Relaxed point defects in CdSiBeS4 (I-4)

Each is one defect in a periodic cell, named by the atoms that it adds and removes. Nearby atoms may have rearranged, and its site needn't be the most stable one. Unless it was free, the lattice is the bulk crystal's, which may come from another functional.

Li in place of one Be atom (Be7Cd8LiS32Si8, charge +1), loosely relaxed in r2SCAN+rVV10:
56
Lattice="-10.8523 0 0 0 -10.8523 0 -5.4261 -5.4261 9.4876" pbc="T T T"
Cd -5.412 -10.799 0.011
Si -2.696 -8.138 0.149
Cd -5.545 -5.384 0.15
S -9.152 -9.557 1.159
S -3.939 -3.763 1.247
S -1.475 -1.487 1.162
S -9.417 -3.736 1.298
S -6.859 -1.563 1.315
S -3.922 -9.262 1.448
S -6.926 -7.092 1.378
S -1.476 -6.601 1.393
Be -5.377 -2.68 2.327
Be -10.917 -2.593 2.282
Be -5.444 -8.138 2.441
S -10.604 -6.699 2.728
Li -10.001 -8.933 3.186
S -12.164 -3.929 3.343
S -9.807 -12.06 3.424
S -4.3 -12.084 3.419
S -6.474 -4.166 3.351
S -12.15 -9.828 3.514
S -6.563 -9.623 3.511
S -4.306 -6.706 3.482
Si -11.125 -5.372 4.46
Cd -8.134 -2.68 4.554
Si -5.361 -5.347 4.725
Si -10.985 -10.947 4.819
Si -5.432 -10.93 4.778
Cd -13.594 -8.242 4.797
Cd -13.602 -13.409 4.873
Cd -7.582 -8.448 5.448
S -9.564 -4.485 5.624
S -12.122 -6.527 5.92
S -6.73 -12.044 6.067
S -9.661 -9.767 6.064
S -4.192 -9.847 6.136
S -6.625 -6.333 6.14
S -4.138 -4.262 6.077
S -12.02 -12.07 6.279
Be -8.189 -10.908 7.122
Be -13.491 -5.402 7.072
Be -8.238 -5.356 7.066
Be -13.54 -10.927 7.198
S -12.303 -14.793 8.05
S -7.076 -9.342 8.06
S -14.615 -6.893 8.067
S -9.332 -6.835 8.07
S -7.104 -14.723 8.191
S -14.66 -12.4 8.203
S -12.455 -9.39 8.188
S -9.208 -12.216 8.421
Cd -16.14 -10.71 9.28
Cd -5.397 -5.38 9.293
Si -8.178 -8.045 9.399
Si -13.483 -13.688 9.467
Si -13.547 -8.079 9.47

Li in place of one Be atom (Be7Cd8LiS32Si8, charge +3), relaxed in r2SCAN+rVV10:
56
Lattice="-10.8523 0 0 0 -10.8523 0 -5.4261 -5.4261 9.4876" pbc="T T T"
Cd -10.825 -10.847 0.005
Cd -5.633 -5.334 0.126
S -9.467 -9.211 1.234
S -9.351 -3.804 1.247
S -1.479 -1.621 1.206
S -3.974 -9.303 1.306
S -6.956 -7.062 1.335
S -3.915 -3.87 1.26
S -6.894 -1.623 1.274
Be -10.814 -2.658 2.187
Be -5.397 -2.74 2.279
Be -5.505 -8.155 2.357
S -11.75 -6.015 2.405
S -4.315 -12.08 3.286
S -9.867 -6.343 3.312
S -6.516 -4.211 3.304
S -9.807 -12.147 3.372
S -12.101 -9.754 3.395
S -6.612 -9.654 3.4
Li -9.975 -8.742 3.448
S -4.303 -6.76 3.394
S -11.955 -4.145 3.405
Cd -8.101 -2.714 4.546
Si -5.389 -5.42 4.64
Si -11.014 -10.971 4.692
Si -5.444 -10.92 4.665
Cd -13.541 -8.217 4.734
Cd -2.969 -13.393 4.868
Si -10.828 -5.318 4.96
Cd -7.554 -8.53 5.395
S -6.698 -12.05 5.994
S -9.69 -9.804 5.965
S -4.202 -9.825 6.014
S -6.683 -6.381 6.04
S -4.168 -4.348 6.01
S -12.082 -12.133 6.114
S -12.087 -6.55 6.069
S -9.577 -4.143 6.122
Be -8.21 -10.958 6.978
Be -13.576 -10.931 7.083
Be -13.565 -5.428 7.113
Be -8.147 -5.363 7.11
S -12.445 -14.801 8.11
S -7.018 -14.714 8.144
S -14.714 -12.377 8.113
S -7.117 -9.46 8.056
S -12.476 -9.391 8.069
S -14.715 -6.891 8.088
S -9.267 -6.867 8.076
S -9.369 -12.192 8.253
Si -8.573 -13.833 9.152
Cd -16.115 -10.675 9.217
Si -13.562 -8.108 9.389
Si -8.179 -8.135 9.394
Cd -10.951 -5.5 9.399
Si -13.595 -13.622 9.475

Li in place of one Be atom (Be7Cd8LiS32Si8, charge +2, atomic moments summing to 0.7 μB), relaxed in r2SCAN+rVV10:
56
Lattice="-10.8523 0 0 0 -10.8523 0 -5.4261 -5.4261 9.4876" pbc="T T T"
Cd -5.659 -5.291 0.123
S -9.53 -9.162 1.17
S -1.517 -1.579 1.242
S -4.001 -9.323 1.309
S -6.965 -7.064 1.305
S -3.966 -3.825 1.262
S -9.396 -3.735 1.293
S -6.914 -1.574 1.295
S -11.206 -6.904 2.02
Be -10.895 -2.659 2.321
Be -5.417 -2.698 2.308
Be -5.52 -8.154 2.365
S -6.534 -4.193 3.308
S -9.792 -12.091 3.41
S -4.32 -12.085 3.352
S -6.632 -9.638 3.415
S -4.312 -6.731 3.355
S -9.711 -6.397 3.372
S -12.057 -4.08 3.396
S -12.065 -9.787 3.467
Li -9.889 -8.828 3.471
Si -5.372 -5.388 4.632
Cd -8.131 -2.712 4.579
Cd -2.755 -13.458 4.748
Si -5.445 -10.9 4.695
Cd -13.528 -8.177 4.686
Si -10.988 -10.975 4.786
Si -10.947 -5.267 4.758
Cd -7.594 -8.475 5.397
S -6.706 -12.028 6.014
S -9.665 -9.781 6.049
S -4.216 -9.754 6.002
S -12.113 -6.514 6.007
S -4.18 -4.272 5.985
S -9.617 -4.206 6.032
S -6.637 -6.37 6.059
S -12.102 -12.065 6.208
Be -8.168 -10.918 7.043
Be -13.594 -5.405 7.041
Be -8.186 -5.372 7.034
Be -13.61 -10.854 7.082
S -12.464 -14.822 8.114
S -7.076 -14.713 8.115
S -14.731 -12.322 8.086
S -7.049 -9.464 8.137
S -12.519 -9.332 8.105
S -9.248 -6.889 8.052
S -14.726 -6.838 8.101
S -9.365 -12.166 8.288
Si -8.608 -13.833 9.16
Si -13.596 -13.564 9.4
Si -13.61 -8.066 9.432
Si -8.168 -8.134 9.418
Cd -10.936 -5.541 9.359
Cd -5.483 -5.445 9.446
Cd -16.171 -10.803 9.46
